Relaxed structures from a DFT study of Co on C's site in SiC (P63mc)

They can include metastable forms and reference structures, such as a clean host or a free molecule. Learned potentials proposed many of the starting structures, and made any amorphous part.

A periodic cell (C47CoSi48, charge -1, atomic moments summing to 1 μB), relaxed in r2SCAN:
96
Lattice="0 0 10.0772 9.2335 5.3309 0 0 10.6619 0" pbc="T T T"
Si 4.628 2.672 0.008
Si 0 5.322 0.002
Si 3.091 5.338 0.008
Si 6.163 5.335 0.002
Si 1.538 7.986 0.008
Si 4.612 8.005 0
Si 3.068 10.668 0.001
Si 6.146 10.662 0.001
Si 7.696 13.313 0.008
C 1.571 2.689 1.815
C 7.645 8.022 1.808
C 9.225 15.955 1.823
C 4.623 2.669 1.891
C -0.001 5.324 1.89
C 3.083 5.34 1.89
C 6.16 5.334 1.89
C 1.536 7.992 1.892
C 4.609 8.003 1.884
C 3.066 10.668 1.891
C 6.147 10.662 1.886
C 7.69 13.318 1.89
Si 9.208 7.121 2.32
Si 3.066 1.792 2.512
Si 1.544 4.435 2.518
Si 4.618 4.447 2.521
Si 3.076 7.115 2.523
Si 6.156 7.117 2.516
Si 1.516 9.778 2.516
Si 4.606 9.777 2.52
Si 7.687 9.76 2.516
Si 6.153 12.433 2.523
Si 9.229 12.431 2.522
Si 7.698 15.1 2.522
Co 0.143 1.738 4.39
C 4.617 4.447 4.415
C 1.585 4.529 4.41
C 3.083 7.137 4.413
C 6.113 7.111 4.408
C 1.524 9.76 4.412
C 4.6 9.781 4.414
C 7.68 9.777 4.409
C 3.123 12.448 4.408
C 6.153 12.415 4.413
C 9.229 12.428 4.416
C 7.642 15.021 4.413
Si -0.001 5.315 5.029
Si 6.158 5.333 5.029
Si 3.104 5.374 5.038
Si 1.533 7.985 5.037
Si 4.603 8.013 5.033
Si 3.053 10.676 5.031
Si 6.141 10.657 5.034
Si 4.64 13.332 5.037
Si 7.68 13.281 5.039
Si 1.714 2.814 5.145
Si 7.65 7.984 5.068
Si 9.151 15.841 5.135
C 0.002 5.324 6.92
C 3.093 5.344 6.927
C 6.158 5.33 6.921
C 1.539 7.984 6.926
C 4.61 8.005 6.923
C 3.07 10.666 6.919
C 6.146 10.662 6.922
C 4.63 13.332 6.925
C 7.694 13.307 6.929
C 1.588 2.697 7.008
C 7.674 8.002 6.961
C 9.225 15.939 7.004
Si 1.534 0.891 7.548
Si 0.003 3.551 7.55
Si 3.118 3.578 7.585
Si 1.545 6.21 7.557
Si 4.626 6.231 7.557
Si 7.694 6.216 7.556
Si 0 8.843 7.585
Si 3.07 8.887 7.555
Si 6.142 8.893 7.559
Si 7.692 11.535 7.558
Si 4.613 11.555 7.554
Si 6.168 14.214 7.558
C 1.539 0.889 9.44
C 0.001 3.557 9.439
C 7.692 6.218 9.443
C 6.131 8.901 9.436
C 3.118 3.577 9.456
C 1.545 6.211 9.454
C 4.626 6.23 9.453
C 0.001 8.847 9.457
C 3.07 8.888 9.452
C 7.692 11.54 9.453
C 4.611 11.558 9.452
C 6.169 14.217 9.454
Si 1.561 2.68 10.036
Si 7.674 8.008 10.034
Si 9.231 15.971 10.042

A periodic cell (C47CoSi48, charge +1), relaxed in r2SCAN:
96
Lattice="0 0 10.0772 9.2335 5.3309 0 0 10.6619 0" pbc="T T T"
Si 0 0.004 0.005
Si 1.535 2.663 0.005
Si 7.699 7.994 0.005
C 1.541 2.667 1.927
C 4.621 2.668 1.875
C 0 5.332 1.883
C 3.083 5.333 1.875
C 6.154 5.33 1.883
C 1.538 7.991 1.874
C 4.613 8 1.875
C 7.693 7.997 1.927
C -0.001 10.659 1.927
C 3.079 10.661 1.883
C 6.151 10.664 1.874
C 7.695 13.322 1.875
Si 4.616 4.442 2.512
Si 1.546 4.465 2.511
Si 3.077 7.108 2.508
Si 6.131 7.103 2.51
Si 9.232 7.107 2.521
Si 1.553 9.755 2.51
Si 4.616 9.773 2.512
Si 7.685 9.795 2.51
Si 3.101 12.434 2.511
Si 6.155 12.438 2.508
Si 9.232 12.438 2.511
Si 7.678 15.085 2.511
C 4.624 4.447 4.408
C 1.566 4.489 4.393
C -0.001 7.099 4.408
C 3.077 7.11 4.404
C 6.102 7.108 4.393
C 1.564 9.728 4.392
C 4.609 9.777 4.408
C 7.668 9.818 4.392
C 3.131 12.439 4.393
C 6.156 12.436 4.404
C 7.668 15.057 4.393
Si 1.699 2.758 5.014
Si 0.001 5.324 5.033
Si 6.163 5.335 5.034
Si 3.103 5.352 5.034
Si 1.544 7.965 5.034
Si 4.586 8.008 5.033
Si 7.535 8.088 5.013
Si 3.072 10.665 5.033
Si 6.13 10.682 5.034
Si 4.647 13.338 5.034
Si 7.689 13.294 5.033
Si 9.232 15.81 5.013
Co 0.002 1.778 5.668
C 1.537 2.664 6.94
C 4.619 2.666 6.92
C 0.001 5.336 6.917
C 3.08 5.332 6.92
C 6.151 5.328 6.918
C 9.232 5.334 6.942
C 1.538 7.996 6.92
C 4.616 7.997 6.92
C 7.698 7.993 6.943
C 3.083 10.659 6.916
C 6.155 10.661 6.92
C 7.695 13.326 6.92
Si 0.001 3.589 7.575
Si 3.085 3.558 7.554
Si 1.542 6.221 7.553
Si 4.616 6.221 7.553
Si 7.666 6.202 7.575
Si 0.001 8.88 7.553
Si 3.079 8.883 7.552
Si 6.153 8.887 7.553
Si 1.57 11.533 7.574
Si 4.62 11.551 7.552
Si 7.694 11.551 7.553
Si 6.157 14.213 7.553
C 1.541 6.218 9.444
C 4.62 6.221 9.444
C 3.077 8.887 9.444
C 7.696 11.548 9.444
C 4.617 11.552 9.443
C 6.159 14.217 9.444
C 1.541 0.889 9.466
C 0.002 3.555 9.467
C 3.075 3.552 9.455
C 7.696 6.219 9.466
C 0.001 8.89 9.454
C 6.162 8.883 9.454
Si 0.001 5.338 10.074
Si 3.081 5.335 10.068
Si 6.15 5.327 10.075
Si 1.541 7.993 10.068
Si 4.614 7.997 10.068
Si 3.085 10.658 10.074
Si 6.154 10.665 10.067
Si 4.622 13.327 10.068
Si 7.694 13.323 10.068

A periodic cell (C47CoSi48, charge +3), relaxed in r2SCAN:
96
Lattice="0 0 10.0772 9.2335 5.3309 0 0 10.6619 0" pbc="T T T"
Si -0.001 5.34 0.006
Si 1.548 7.995 0.009
Si 3.086 10.657 0.005
Si 6.159 10.67 0.01
C 1.645 2.726 1.841
C 0 5.332 1.897
C 3.082 5.346 1.888
C 6.118 5.309 1.857
C 9.226 5.348 1.945
C 1.54 8.003 1.897
C 4.61 8.008 1.885
C 3.08 10.661 1.895
C 6.163 10.659 1.897
C 4.633 13.323 1.888
C 7.702 13.315 1.885
C 7.707 7.979 1.954
Si 0.155 1.863 2.235
Si 4.598 4.431 2.51
Si 1.552 4.486 2.508
Si 0.008 7.113 2.521
Si 3.079 7.116 2.518
Si 6.094 7.074 2.475
Si 1.563 9.764 2.542
Si 4.625 9.778 2.521
Si 7.699 9.798 2.545
Si 3.123 12.428 2.508
Si 6.163 12.436 2.519
Si 7.636 15.069 2.475
Co 8.136 6.481 3.75
C 1.519 4.444 4.402
C 4.596 4.431 4.409
C 7.669 4.498 4.389
C 0.011 7.125 4.418
C 3.1 7.107 4.415
C 6.184 7.059 4.391
C 1.57 9.756 4.428
C 4.635 9.776 4.418
C 7.694 9.81 4.43
C 3.07 12.421 4.401
C 6.165 12.459 4.415
Si 1.637 2.722 5.077
Si 4.619 2.669 5.052
Si 3.083 5.332 5.051
Si 6.093 5.296 5.088
Si -0.001 5.351 5.062
Si 1.556 7.979 5.064
Si 4.615 8.015 5.058
Si 7.606 8.112 5.141
Si 0.058 10.532 5.138
Si 3.095 10.651 5.061
Si 6.149 10.687 5.064
Si 7.71 13.317 5.059
C 1.522 2.656 6.928
C 0.003 5.337 6.939
C 3.075 5.335 6.925
C 6.148 5.327 6.943
C 1.546 7.994 6.941
C 4.629 7.996 6.93
C 3.084 10.662 6.938
C 6.157 10.669 6.942
C 4.618 13.323 6.925
C 7.701 13.338 6.93
C 7.695 8.002 6.968
C 0.005 10.66 6.966
Si 0 3.57 7.575
Si 3.101 3.567 7.55
Si 1.542 6.221 7.575
Si 4.609 6.223 7.569
Si 7.685 6.213 7.565
Si 0.009 8.868 7.583
Si 3.08 8.886 7.57
Si 6.146 8.9 7.585
Si 1.553 11.542 7.575
Si 4.619 11.552 7.575
Si 7.697 11.552 7.571
Si 6.155 14.207 7.569
C 3.099 3.566 9.434
C 1.541 0.893 9.468
C 0.006 3.552 9.47
C 1.538 6.22 9.463
C 4.612 6.227 9.451
C 7.683 6.212 9.456
C 0.004 8.885 9.48
C 3.08 8.887 9.458
C 6.159 8.887 9.482
C 4.618 11.548 9.463
C 7.698 11.55 9.458
C 6.16 14.207 9.451
Si 1.578 2.687 10.021
Si 3.078 5.342 10.074
Si 6.131 5.317 10.056
Si 9.22 5.336 10.05
Si 4.608 7.998 10.076
Si 7.693 7.981 10.052
Si 4.627 13.322 10.073
Si 7.692 13.319 10.075

A periodic cell (C47CoSi48, charge -3), relaxed in r2SCAN:
96
Lattice="0 0 10.0772 9.2335 5.3309 0 0 10.6619 0" pbc="T T T"
Si 4.629 2.675 0.005
Si 3.095 5.335 0.005
Si 6.17 5.337 -0.001
Si 1.536 7.985 0
Si 4.612 8.007 -0.001
Si 6.145 10.663 0
Si 7.701 13.315 0
C 1.574 2.684 1.791
C 7.638 8.021 1.792
C 9.227 15.927 1.79
C 0 5.316 1.885
C 3.083 5.337 1.885
C 6.163 5.334 1.886
C 1.537 7.989 1.884
C 4.606 7.998 1.88
C 3.065 10.668 1.884
C 6.149 10.66 1.883
C 4.626 13.327 1.886
C 7.691 13.314 1.881
Si 9.201 7.088 2.3
Si 3.053 1.797 2.514
Si 1.544 4.41 2.519
Si 4.617 4.442 2.519
Si 3.074 7.112 2.519
Si 6.163 7.12 2.52
Si 7.688 9.74 2.518
Si 1.507 9.781 2.515
Si 4.604 9.774 2.518
Si 6.155 12.43 2.52
Si 9.228 12.426 2.518
Si 7.708 15.1 2.521
Co 0.155 1.838 4.338
C 4.62 4.447 4.41
C 1.586 4.528 4.404
C 3.073 7.139 4.407
C 6.085 7.115 4.407
C 1.508 9.771 4.404
C 4.595 9.781 4.41
C 7.678 9.751 4.406
C 3.153 12.442 4.402
C 6.166 12.413 4.408
C 9.228 12.419 4.41
C 7.653 15.023 4.406
Si 6.167 5.337 5.017
Si 3.095 5.362 5.031
Si 1.524 7.994 5.025
Si 4.591 8.015 5.025
Si 6.145 10.65 5.025
Si 9.231 10.624 5.018
Si 3.039 10.68 5.018
Si 4.638 13.329 5.03
Si 7.689 13.286 5.026
Si 9.132 5.305 5.085
Si 7.655 7.922 5.078
Si 1.748 2.806 5.171
C 3.091 5.349 6.92
C 6.153 5.327 6.914
C 1.536 7.984 6.915
C 4.606 8.006 6.919
C 3.065 10.665 6.911
C 6.143 10.663 6.916
C 9.231 10.65 6.912
C 4.635 13.328 6.919
C 7.696 13.31 6.919
C 1.6 2.702 7.041
C 7.655 8.007 6.974
C 9.221 15.946 6.978
Si 1.525 0.896 7.536
Si 0.002 3.54 7.539
Si 1.544 6.21 7.544
Si 7.696 6.219 7.541
Si 3.065 8.888 7.547
Si 7.691 11.535 7.549
Si 4.61 11.556 7.544
Si 3.122 3.579 7.572
Si 4.623 6.229 7.551
Si 0.002 8.857 7.56
Si 6.139 8.897 7.558
Si 6.165 14.213 7.551
C 0.002 3.558 9.43
C 3.134 3.585 9.447
C 1.547 6.209 9.445
C 4.631 6.233 9.448
C 7.693 6.217 9.431
C 0.004 8.843 9.433
C 3.071 8.888 9.446
C 6.126 8.906 9.432
C 1.542 11.548 9.427
C 7.693 11.54 9.446
C 4.612 11.56 9.445
C 6.175 14.218 9.449
Si 1.565 2.679 10.028
Si 7.68 8.005 10.033
Si 0.001 10.64 10.032
Si 0.003 5.316 10.075
Si 3.065 10.671 10.074

A periodic cell (C47CoSi48, charge -3, atomic moments summing to 1 μB), relaxed in r2SCAN:
96
Lattice="0 0 10.0772 9.2335 5.3309 0 0 10.6619 0" pbc="T T T"
Si 4.624 2.673 0.022
Si 3.088 5.332 0.022
Si 6.167 5.336 0.005
Si 1.533 7.982 0.009
Si 4.607 8.009 0.005
Si 9.232 10.646 0.01
Si 3.06 10.669 0.009
Si 6.138 10.661 0.003
Si 7.699 13.315 0.009
C 1.549 2.68 1.83
C 7.61 8.025 1.777
C 9.206 15.918 1.777
C 3.076 5.331 1.9
C 6.156 5.332 1.891
C 1.532 7.989 1.893
C 4.598 7.998 1.888
C 9.225 10.648 1.895
C 3.055 10.666 1.897
C 6.141 10.662 1.887
C 4.609 13.321 1.903
C 7.685 13.309 1.891
Si 9.152 7.076 2.284
Si 3.027 1.787 2.542
Si 1.53 4.412 2.537
Si 4.614 4.441 2.529
Si 3.071 7.106 2.529
Si 6.152 7.12 2.522
Si 7.678 9.746 2.524
Si 1.496 9.788 2.53
Si 4.597 9.776 2.524
Si 6.147 12.431 2.528
Si 9.225 12.426 2.528
Si 7.703 15.098 2.522
Co 0.198 1.804 4.294
C 4.635 4.448 4.421
C 1.588 4.517 4.427
C 0.004 7.09 4.42
C 3.1 7.115 4.416
C 6.125 7.127 4.411
C 1.548 9.707 4.417
C 4.596 9.789 4.417
C 7.655 9.802 4.412
C 6.169 12.431 4.415
C 3.139 12.457 4.429
C 7.68 15.047 4.415
Si 6.186 5.348 5.02
Si 3.11 5.354 5.042
Si 1.551 7.964 5.035
Si 4.612 8.015 5.027
Si 7.729 7.986 5.035
Si 9.229 10.632 5.025
Si 3.034 10.68 5.027
Si 6.137 10.67 5.03
Si 4.646 13.337 5.041
Si 7.699 13.302 5.031
Si 9.224 15.939 5.083
Si 1.698 2.789 5.207
C -0.001 5.322 6.922
C 3.098 5.345 6.934
C 6.16 5.333 6.918
C 1.542 7.975 6.925
C 4.609 8.007 6.921
C 3.066 10.668 6.92
C 6.142 10.671 6.922
C 4.637 13.335 6.934
C 7.697 13.311 6.924
C 7.67 8.011 6.957
C 9.226 15.943 6.984
C 1.603 2.712 7.061
Si 1.525 0.898 7.542
Si 7.704 6.223 7.539
Si 6.144 8.897 7.549
Si 0 3.545 7.554
Si 3.124 3.581 7.6
Si 1.546 6.206 7.558
Si 4.629 6.232 7.557
Si 0.004 8.854 7.564
Si 3.067 8.889 7.554
Si 7.691 11.538 7.555
Si 4.608 11.559 7.556
Si 6.173 14.218 7.558
C 7.687 6.218 9.427
C 0.002 8.834 9.434
C 6.118 8.908 9.424
C 9.226 8.888 9.442
C 1.537 11.547 9.439
C 3.124 3.579 9.472
C 1.545 6.205 9.457
C 4.625 6.231 9.456
C 3.064 8.886 9.453
C 7.689 11.539 9.453
C 4.606 11.561 9.456
C 6.169 14.216 9.457
Si 7.663 8.008 10.026
Si 9.224 15.961 10.026
Si 1.55 2.676 10.055

A periodic cell (C47CoSi48, charge -2, atomic moments summing to 0.5 μB), relaxed in r2SCAN:
96
Lattice="0 0 10.0772 9.2335 5.3309 0 0 10.6619 0" pbc="T T T"
Si 4.627 2.671 0.012
Si 3.09 5.335 0.013
Si 9.232 10.648 -0.001
C 1.551 2.672 1.828
C 7.613 8.02 1.776
C 9.212 15.907 1.774
C 3.074 5.332 1.893
C 6.155 5.33 1.882
C 1.53 7.986 1.881
C 4.598 7.997 1.879
C 9.228 10.645 1.888
C 3.06 10.664 1.887
C 6.143 10.656 1.88
C 4.617 13.322 1.892
C 7.684 13.307 1.88
Si 9.146 7.057 2.252
Si 3.05 1.788 2.522
Si 1.535 4.413 2.527
Si 4.614 4.44 2.519
Si 3.067 7.109 2.519
Si 6.148 7.115 2.514
Si 7.682 9.743 2.511
Si 1.505 9.774 2.508
Si 4.6 9.772 2.517
Si 6.149 12.426 2.519
Si 9.225 12.424 2.517
Si 7.696 15.09 2.514
Co 0.221 1.877 4.275
C 4.622 4.448 4.41
C 1.579 4.511 4.418
C -0.001 7.095 4.41
C 3.081 7.135 4.408
C 6.12 7.115 4.404
C 1.52 9.771 4.4
C 4.603 9.782 4.409
C 7.684 9.762 4.402
C 3.132 12.444 4.415
C 6.166 12.422 4.409
C 7.672 15.054 4.404
Si 6.169 5.338 5.018
Si 3.099 5.36 5.035
Si 1.532 7.997 5.024
Si 4.608 8.011 5.025
Si 9.231 10.636 5.023
Si 3.049 10.674 5.022
Si 6.151 10.655 5.025
Si 4.637 13.333 5.034
Si 7.694 13.303 5.025
Si 9.175 5.34 5.065
Si 7.705 7.942 5.055
Si 1.747 2.806 5.24
C 0.001 5.321 6.915
C 3.094 5.346 6.927
C 6.156 5.329 6.913
C 1.54 7.987 6.913
C 4.61 8.005 6.915
C 3.068 10.667 6.914
C 6.148 10.665 6.913
C 4.635 13.331 6.926
C 7.697 13.313 6.915
C 7.672 8.003 6.957
C 9.227 15.961 6.963
C 1.61 2.708 7.077
Si 1.545 6.212 7.549
Si 7.696 6.218 7.542
Si 0.003 8.862 7.549
Si 3.07 8.889 7.546
Si 6.144 8.894 7.546
Si 7.694 11.538 7.547
Si 4.613 11.556 7.548
Si 1.532 0.895 7.55
Si 0.003 3.546 7.553
Si 3.13 3.584 7.602
Si 4.627 6.232 7.551
Si 6.17 14.215 7.55
C 1.544 6.207 9.448
C 4.625 6.229 9.449
C 7.688 6.214 9.427
C 0 8.84 9.421
C 3.067 8.885 9.445
C 6.122 8.903 9.419
C 9.229 8.887 9.44
C 1.538 11.543 9.438
C 7.69 11.538 9.445
C 4.609 11.558 9.448
C 6.169 14.215 9.448
C 3.125 3.58 9.471
Si 1.554 2.672 10.046
Si 7.665 8.006 10.02
Si 9.228 15.959 10.018
Si 6.162 5.333 10.073
Si 1.532 7.984 10.072
Si 4.609 8.004 10.071
Si 3.064 10.666 10.075
Si 6.143 10.659 10.071
Si 7.697 13.313 10.073

A periodic cell (C47CoSi48, atomic moments summing to 0.5 μB), relaxed in r2SCAN:
96
Lattice="0 0 10.0772 9.2335 5.3309 0 0 10.6619 0" pbc="T T T"
C 1.562 2.678 1.864
C 0.001 5.33 1.881
C 3.084 5.334 1.878
C 6.157 5.331 1.881
C 1.541 7.99 1.878
C 4.613 7.998 1.878
C 7.674 8.008 1.862
C 0 10.636 1.863
C 3.079 10.661 1.881
C 6.152 10.665 1.877
C 4.623 13.328 1.878
C 7.695 13.321 1.878
Si 0 1.776 2.405
Si 1.545 4.447 2.504
Si 4.619 4.442 2.512
Si 0 7.105 2.512
Si 3.078 7.108 2.511
Si 6.149 7.11 2.505
Si 1.54 9.765 2.504
Si 4.615 9.773 2.513
Si 7.689 9.778 2.504
Si 3.085 12.44 2.504
Si 6.156 12.437 2.511
Si 7.693 15.096 2.505
C 4.623 4.445 4.406
C 1.551 4.454 4.391
C 0.001 7.099 4.407
C 3.079 7.109 4.405
C 6.138 7.111 4.392
C 1.545 9.757 4.391
C 4.61 9.777 4.407
C 7.684 9.785 4.391
C 3.094 12.441 4.391
C 6.157 12.436 4.405
C 7.689 15.086 4.392
Si 4.627 2.671 5.031
Si 0.001 5.316 5.027
Si 3.09 5.336 5.03
Si 6.169 5.338 5.027
Si 1.54 7.983 5.032
Si 4.605 8.004 5.031
Si 3.067 10.668 5.027
Si 6.145 10.668 5.031
Si 7.697 13.311 5.03
Si 1.623 2.713 5.059
Si 7.611 8.044 5.057
Si 0 10.564 5.057
Co 0.002 1.777 6.003
C 0.001 5.342 6.912
C 3.084 5.334 6.916
C 6.147 5.325 6.914
C 1.54 7.99 6.917
C 4.614 7.999 6.917
C 3.088 10.656 6.912
C 6.152 10.664 6.917
C 4.624 13.329 6.917
C 7.696 13.321 6.917
C 1.584 2.69 6.992
C 7.653 8.019 6.995
C 0 10.613 6.994
Si 1.547 6.218 7.547
Si 4.617 6.224 7.548
Si 3.076 8.88 7.547
Si 7.691 11.549 7.547
Si 4.62 11.555 7.547
Si 6.162 14.211 7.548
Si 0.003 3.6 7.582
Si 3.099 3.565 7.561
Si 7.657 6.197 7.583
Si 0.002 8.866 7.56
Si 6.142 8.894 7.56
Si 1.582 11.527 7.582
C 3.099 3.564 9.448
C 1.544 6.214 9.443
C 4.623 6.225 9.443
C 0.002 8.864 9.448
C 3.074 8.885 9.442
C 6.14 8.895 9.448
C 7.694 11.545 9.443
C 4.615 11.555 9.442
C 6.164 14.217 9.443
C 0.004 3.558 9.461
C 7.694 6.218 9.46
C 1.545 11.549 9.46
Si 1.552 2.672 10.057
Si 0.001 5.334 10.074
Si 3.086 5.334 10.07
Si 6.155 5.33 10.074
Si 1.54 7.989 10.069
Si 4.612 8.001 10.069
Si 7.685 8.003 10.056
Si 0.002 10.649 10.056
Si 3.082 10.66 10.074
Si 6.151 10.665 10.069
Si 4.625 13.33 10.07
Si 7.696 13.32 10.07

A periodic cell (C47CoSi48, charge +2, atomic moments summing to 1 μB), relaxed in r2SCAN:
96
Lattice="0 0 10.0772 9.2335 5.3309 0 0 10.6619 0" pbc="T T T"
Si -0.001 5.345 0.002
Si 6.142 5.322 0.003
Si 3.09 10.653 0.003
C 1.546 2.671 1.916
C 4.62 2.666 1.878
C 3.081 5.334 1.877
C 6.148 5.327 1.885
C 1.536 7.995 1.88
C 4.613 7.998 1.877
C 7.685 7.999 1.914
C 3.08 10.659 1.887
C 6.153 10.659 1.879
C 9.232 10.666 1.885
C 7.693 13.322 1.878
C 9.23 15.983 1.917
Si 9.231 7.107 2.368
Si 4.611 4.439 2.514
Si 1.543 4.472 2.504
Si 3.075 7.11 2.508
Si 6.126 7.096 2.508
Si 1.555 9.758 2.511
Si 4.618 9.77 2.514
Si 7.689 9.795 2.51
Si 3.103 12.428 2.506
Si 6.154 12.435 2.508
Si 9.231 12.443 2.514
Si 7.668 15.083 2.508
C 4.617 4.443 4.411
C 1.559 4.5 4.388
C 3.074 7.118 4.404
C 6.107 7.098 4.394
C 1.554 9.752 4.4
C 4.611 9.774 4.41
C 7.683 9.8 4.399
C 3.128 12.431 4.39
C 6.157 12.429 4.404
C 9.231 12.436 4.411
C 7.657 15.063 4.393
Si 1.75 2.796 5.02
Si -0.001 5.336 5.039
Si 6.149 5.327 5.04
Si 3.103 5.36 5.038
Si 1.539 7.974 5.04
Si 4.587 8.007 5.037
Si 7.526 8.073 5.024
Si 3.08 10.66 5.039
Si 6.135 10.674 5.039
Si 4.649 13.335 5.039
Si 7.686 13.293 5.038
Si 9.208 15.798 5.028
Co 0.033 1.789 5.842
C 1.552 2.669 6.93
C 0 5.34 6.923
C 3.076 5.335 6.924
C 6.147 5.324 6.924
C 1.536 8 6.925
C 4.614 7.993 6.922
C 3.087 10.655 6.924
C 6.158 10.656 6.923
C 4.618 13.322 6.924
C 7.69 13.325 6.923
C 9.228 5.329 6.954
C 7.694 7.987 6.952
Si 3.099 3.566 7.56
Si 1.541 6.225 7.56
Si 4.612 6.22 7.56
Si 7.646 6.191 7.602
Si 3.079 8.877 7.559
Si 6.137 8.888 7.555
Si 9.223 8.938 7.597
Si 1.583 11.512 7.601
Si 4.623 11.548 7.56
Si 7.689 11.552 7.559
Si 6.154 14.209 7.56
Si 9.227 14.196 7.559
C 1.539 6.219 9.449
C 4.618 6.219 9.448
C 3.077 8.885 9.448
C 4.617 11.549 9.449
C 7.695 11.548 9.448
C 6.156 14.215 9.448
C 0.002 3.555 9.471
C 3.079 3.554 9.455
C 7.691 6.216 9.474
C 6.158 8.882 9.451
C 1.541 11.55 9.474
C 9.232 14.216 9.454
Si 1.544 2.668 10.067
Si 3.079 5.337 10.071
Si 1.542 7.993 10.072
Si 4.612 7.993 10.071
Si 7.689 7.996 10.067
Si 6.155 10.664 10.071
Si 4.622 13.324 10.072
Si 7.689 13.322 10.071
Si 9.23 15.987 10.069

A periodic cell (C47CoSi48, charge +3, atomic moments summing to 1.8 μB), relaxed in r2SCAN:
96
Lattice="0 0 10.0772 9.2335 5.3309 0 0 10.6619 0" pbc="T T T"
Si 1.548 2.658 0.004
Si 0.005 5.323 0.011
Si 3.069 5.305 0.005
Si 4.611 7.978 0.006
Si 6.155 10.65 0.006
Si 4.609 13.296 0.01
Si 7.689 13.291 0.003
Co 8.006 6.023 1.344
C 1.562 2.663 1.897
C 0 5.306 1.901
C 3.08 5.322 1.893
C 6.13 5.34 1.89
C 1.511 7.975 1.885
C 4.591 7.989 1.895
C 7.654 7.981 1.893
C 6.15 10.627 1.894
C 3.065 10.661 1.886
C 4.621 13.307 1.9
C 7.691 13.278 1.897
Si 1.546 4.446 2.548
Si 3.081 7.081 2.545
Si 4.625 9.75 2.544
Si 6.139 12.4 2.548
Si 0.061 1.921 2.648
Si 4.595 4.406 2.558
Si 6.08 7.127 2.592
Si 1.708 9.653 2.603
Si 7.695 9.777 2.56
Si 3.087 12.433 2.552
Si 9.223 12.399 2.55
Si 7.585 14.951 2.643
C 1.541 4.425 4.43
C 4.615 4.421 4.433
C 3.076 7.088 4.426
C 6.15 7.09 4.449
C 1.535 9.755 4.429
C 4.616 9.753 4.425
C 7.694 9.752 4.435
C 3.082 12.423 4.432
C 6.155 12.414 4.43
C 9.231 12.412 4.431
C 0.01 1.769 4.472
C 7.689 15.068 4.468
Si 1.567 2.663 5.076
Si 0.003 5.306 5.063
Si 3.077 5.311 5.06
Si 6.139 5.314 5.07
Si 1.535 7.95 5.059
Si 4.604 7.983 5.066
Si 7.682 7.988 5.074
Si 6.154 10.641 5.06
Si 3.099 10.657 5.058
Si 4.624 13.306 5.062
Si 7.694 13.274 5.076
Si 9.232 15.973 5.06
C 1.547 2.651 6.949
C 0.003 5.31 6.942
C 3.08 5.308 6.939
C 1.547 7.972 6.934
C 4.615 7.976 6.94
C 0.009 10.636 6.942
C 3.085 10.637 6.933
C 6.158 10.64 6.94
C 4.619 13.304 6.942
C 7.694 13.297 6.948
C 6.155 5.306 6.953
C 7.698 7.977 6.957
Si 7.694 6.197 7.531
Si 0.007 8.838 7.533
Si 1.566 11.538 7.534
Si 0.011 3.542 7.564
Si 3.089 3.537 7.572
Si 1.544 6.191 7.566
Si 4.608 6.204 7.558
Si 3.083 8.863 7.563
Si 6.147 8.87 7.559
Si 4.626 11.53 7.566
Si 7.697 11.519 7.572
Si 6.155 14.182 7.563
C 0.013 8.819 9.439
C 1.587 11.543 9.441
C 0.015 3.544 9.462
C 3.084 3.534 9.467
C 1.542 6.195 9.463
C 4.598 6.209 9.453
C 7.685 6.202 9.463
C 3.08 8.863 9.461
C 6.138 8.874 9.454
C 4.623 11.529 9.463
C 7.697 11.524 9.467
C 6.155 14.176 9.46
Si 0.1 10.584 9.842
Si 6.066 5.261 10.039
Si 7.692 8.075 10.04
Si 1.56 7.957 10.067
Si 3.105 10.632 10.069

A periodic cell (C47CoSi48, charge +2, atomic moments summing to 1 μB), relaxed in r2SCAN:
96
Lattice="0 0 10.0772 9.2335 5.3309 0 0 10.6619 0" pbc="T T T"
Si 3.061 5.331 -0.001
Si 4.602 7.986 0.002
Si 6.142 10.652 0
Si 9.213 10.661 0.002
Co 1.054 0.615 1.416
C 1.542 2.656 1.887
C 4.62 2.671 1.885
C 3.071 5.321 1.887
C 6.165 5.35 1.872
C 1.53 7.956 1.891
C 4.595 7.996 1.892
C 7.652 8.015 1.892
C 9.218 10.65 1.891
C 3.065 10.679 1.886
C 6.135 10.667 1.888
C 7.711 13.332 1.872
Si 4.611 4.434 2.527
Si 7.627 4.407 2.54
Si 1.528 4.45 2.537
Si 3.079 7.083 2.533
Si 6.13 7.121 2.531
Si 4.61 9.767 2.537
Si 7.669 9.793 2.533
Si 6.141 12.444 2.527
Si 9.228 12.416 2.532
Si 3.109 1.8 2.563
Si 1.637 9.633 2.65
Si 9.16 7.273 2.651
C 3.063 1.773 4.433
C 1.528 4.438 4.42
C 4.607 4.437 4.411
C 7.698 4.447 4.403
C 3.066 7.098 4.42
C 6.137 7.111 4.417
C 4.602 9.773 4.42
C 7.677 9.776 4.42
C 6.142 12.438 4.411
C 9.223 12.428 4.418
C 9.205 7.129 4.477
C 1.533 9.747 4.476
Si 4.611 2.666 5.049
Si 3.069 5.325 5.045
Si 6.133 5.338 5.031
Si 9.224 5.333 5.049
Si 4.598 7.994 5.048
Si 6.141 10.662 5.046
Si 9.219 10.654 5.049
Si 7.685 13.308 5.032
Si 1.535 2.675 5.066
Si 1.53 7.96 5.068
Si 7.652 8.015 5.069
Si 3.078 10.66 5.064
C 1.52 2.66 6.948
C 4.6 2.66 6.929
C 3.062 5.321 6.929
C 6.133 5.32 6.911
C 9.208 5.321 6.929
C 1.527 7.977 6.938
C 4.598 7.992 6.932
C 7.668 8.002 6.938
C 3.06 10.655 6.946
C 6.135 10.658 6.93
C 9.216 10.655 6.932
C 7.67 13.319 6.912
Si 1.52 0.881 7.54
Si 6.137 3.547 7.549
Si 7.65 6.225 7.518
Si 9.212 14.181 7.517
Si 3.068 3.551 7.558
Si 1.524 6.203 7.566
Si 4.595 6.214 7.554
Si 3.062 8.871 7.56
Si 6.13 8.885 7.567
Si 9.21 8.885 7.561
Si 4.606 11.55 7.558
Si 7.675 11.54 7.555
C 6.138 3.548 9.448
C 7.628 6.226 9.413
C 9.202 14.159 9.411
C 1.522 0.884 9.458
C 3.072 3.555 9.451
C 1.521 6.21 9.46
C 4.594 6.214 9.451
C 3.061 8.872 9.455
C 6.135 8.88 9.461
C 9.211 8.884 9.456
C 7.674 11.538 9.453
C 4.61 11.551 9.452
Si 9.129 5.272 9.803
Si 3.109 10.632 10.049
Si 1.526 2.716 10.05
Si 4.602 2.662 10.075
Si 6.117 5.322 10.057
Si 1.526 7.984 10.073
Si 7.675 7.998 10.074
Si 7.663 13.304 10.058
